Monoclinic Cs2InGaSe4 from first principles

This crystal was modelled from CsAlSe2 (C2/c; itself a constructed crystal) by replacing Al by In, then replacing 50% of the In by Ga in an ordered pattern.

We optimised the atoms and lattice with plane-wave r2SCAN in our DFT code, keeping the symmetry. We then ran the hybrid HSE06 (our DFT code) on the result. For comparison we relaxed it with PBEsol (our DFT code).

Computing times, on virtual CPUs of a shared AMD EPYC server
Method | k-points | One run
r2SCAN (our DFT code) | 4×4×4 | 1.9 min on 1 CPU
PBEsol (our DFT code) | 4×4×4 | 40 s on 1 CPU
r2SCAN+SOC (our DFT code) | 4×4×4 | 2.5 min on 2 CPUs
B3PW91 (VASP) | 2×2×3 | not given
HSE06 (our DFT code) | 2×2×3 | 74 s on 1 CPU
One run is the wall time to compute the 8-atom cell from scratch, at fixed geometry with those k-points, plus any analysis of its bands, orbitals and charges, which differs between methods.

Band gap (eV): r2SCAN gives 2.74, HSE06 gives 3.20, PBEsol gives 2.18
Formation energy (eV/atom): r2SCAN gives −1.138, PBEsol gives −0.930
Volume per atom (Å³): r2SCAN gives 36.77, PBEsol gives 34.92
Bulk modulus (GPa): PBEsol gives 13
Harmonic-mean electron mass (m_e): r2SCAN gives 0.314, PBEsol gives 0.270

In r2SCAN the valence edge is mainly Se p. PBEsol+D3(BJ) in the program GPAW disagrees on the volume per atom, giving 31.79 Å³.

At 0 K, r2SCAN finds a vibration that is very soft or unstable, though local-orbital LDA in the program CP2K finds no imaginary vibration at the zone centre. Its r2SCAN energy of mixing from CsInSe2 and CsGaSe2 in the C2/c structure is +5 meV/atom.

The crystal is monoclinic (C2). Its primitive cell in POSCAR format:
Cs2InGaSe4
1.0
3.9784 -6.3014 -0.1121
3.9784 6.3014 -0.1121
-2.4757 0 5.9372
Ga In Se Cs
1 1 4 2
Direct
0.4955 0.5045 0.75
0.5058 0.4942 0.25
0.7972 0.5841 0.6238
0.2042 0.4202 0.4156
0.4159 0.2028 0.8762
0.5798 0.7958 0.0844
0.8612 0.1388 0.75
0.1404 0.8596 0.25